Relaxed structures: Pm-3m CoAl(100) on Fm-3m NbC(100)

5 cells of CoAl(100) on 4 of NbC(100), with [02-1] along [011]; the film is strained by +0.5% and +0.5% in the plane and −0.1% along its normal. The learned potential PET-MAD placed the film on the substrate, for up to three pairs of terminations. DFT then relaxed up to 6 Å on each side of the interface, with the rest of the substrate held and the rest of the film rigid, and the same atoms of each slab alone.

The interface (25 Al, 24 C, 25 Co and 24 Nb atoms), relaxed in r2SCAN+rVV10:
98
Lattice="6.3287 0 0 0 6.3287 0 0 0 40.32" pbc="T T F"
C 0.004 0 7.314
C 3.168 0 7.314
C 0.004 3.164 7.314
C 3.168 3.164 7.314
Nb 1.586 1.584 7.531
Nb 4.75 1.584 7.531
Nb 1.586 4.749 7.531
Nb 4.75 4.749 7.531
C 1.584 1.581 9.596
C 4.748 1.581 9.596
C 1.584 4.746 9.596
C 4.748 4.746 9.596
Nb 0.002 0 9.651
Nb 3.166 0 9.651
Nb 0.002 3.164 9.651
Nb 3.166 3.164 9.651
C 0 0 11.848
C 3.164 0 11.848
Nb 1.582 1.582 11.848
Nb 4.747 1.582 11.848
C 0 3.164 11.848
C 3.164 3.164 11.848
Nb 1.582 4.747 11.848
Nb 4.747 4.747 11.848
Nb 6.322 0.006 14.114
C 1.582 1.582 14.098
C 4.747 1.583 14.09
Nb 0.004 3.173 14.114
Nb 3.175 3.158 14.114
C 1.582 4.747 14.09
C 4.747 4.747 14.071
Nb 3.156 6.32 14.114
C 6.324 0 16.321
Nb 1.582 1.582 16.275
Nb 4.746 1.582 16.307
C 3.169 3.165 16.321
C 6.328 3.169 16.321
Nb 1.582 4.747 16.307
Nb 4.747 4.746 16.268
C 3.165 6.324 16.321
Nb 6.218 0.037 18.447
Nb 3.275 3.128 18.447
Nb 0.037 3.275 18.447
Nb 3.128 6.218 18.447
C 4.747 4.747 18.52
C 4.746 1.582 18.845
C 1.582 4.747 18.845
C 1.581 1.584 19.725
Co 4.746 4.746 20.428
Co 3.468 1.173 20.459
Co 6.023 1.993 20.459
Co 1.991 3.469 20.459
Co 1.172 6.026 20.458
Al 5.386 0.254 21.862
Al 4.106 2.911 21.862
Al 0.253 4.107 21.862
Al 2.91 5.388 21.862
Al 1.581 1.583 21.955
Co 3.494 0.966 23.284
Co 5.998 2.199 23.284
Co 2.198 3.495 23.284
Co 4.746 4.747 23.286
Co 0.965 6 23.284
Al 5.384 0.315 24.688
Al 1.582 1.583 24.695
Al 4.108 2.85 24.688
Al 0.314 4.109 24.688
Al 2.849 5.385 24.688
Co 3.48 0.95 26.096
Co 6.012 2.216 26.096
Co 2.215 3.482 26.096
Co 4.746 4.747 26.096
Co 0.949 6.013 26.096
Al 5.379 0.317 27.504
Al 1.582 1.583 27.504
Al 4.113 2.849 27.504
Al 0.316 4.114 27.504
Al 2.847 5.38 27.504
Co 3.481 0.95 28.902
Co 6.013 2.216 28.902
Co 2.215 3.482 28.902
Co 4.747 4.747 28.902
Co 0.95 6.013 28.902
Al 5.378 0.317 30.287
Al 1.581 1.583 30.287
Al 4.112 2.849 30.287
Al 0.315 4.114 30.287
Al 2.846 5.38 30.287
Co 3.478 0.95 31.739
Co 6.01 2.216 31.739
Co 2.213 3.481 31.739
Co 4.744 4.747 31.739
Co 0.947 6.013 31.739
Al 5.375 0.319 33.053
Al 1.577 1.584 33.053
Al 4.109 2.85 33.053
Al 0.312 4.116 33.053
Al 2.843 5.382 33.053

The strained slab of Pm-3m CoAl(100) alone (25 Al and 25 Co atoms), relaxed in r2SCAN+rVV10:
50
Lattice="6.3287 0 0 0 6.3287 0 0 0 25.6" pbc="T T F"
Co 3.483 0.95 6.574
Co 6.017 2.215 6.573
Co 2.22 3.481 6.574
Co 4.746 4.749 6.574
Co 0.95 6.015 6.573
Al 5.381 0.317 7.833
Al 1.585 1.585 7.834
Al 4.118 2.848 7.832
Al 0.319 4.115 7.83
Al 2.848 5.381 7.832
Co 3.483 0.95 9.29
Co 6.015 2.216 9.289
Co 2.218 3.482 9.289
Co 4.749 4.747 9.289
Co 0.952 6.013 9.289
Al 5.382 0.317 10.668
Al 1.584 1.584 10.668
Al 4.116 2.849 10.668
Al 0.319 4.115 10.667
Al 2.85 5.38 10.668
Co 3.483 0.95 12.084
Co 6.015 2.216 12.084
Co 2.218 3.482 12.084
Co 4.749 4.748 12.084
Co 0.952 6.013 12.084
Al 5.382 0.318 13.491
Al 1.585 1.583 13.491
Al 4.116 2.849 13.491
Al 0.319 4.115 13.491
Al 2.85 5.38 13.491
Co 3.484 0.951 14.889
Co 6.016 2.216 14.889
Co 2.218 3.482 14.889
Co 4.75 4.748 14.889
Co 0.953 6.013 14.889
Al 5.381 0.318 16.275
Al 1.584 1.583 16.275
Al 4.115 2.849 16.275
Al 0.318 4.115 16.275
Al 2.849 5.38 16.275
Co 3.482 0.95 17.727
Co 6.013 2.216 17.727
Co 2.216 3.482 17.727
Co 4.747 4.747 17.727
Co 0.95 6.013 17.727
Al 5.378 0.319 19.041
Al 1.58 1.585 19.041
Al 4.112 2.85 19.041
Al 0.315 4.116 19.041
Al 2.846 5.382 19.041
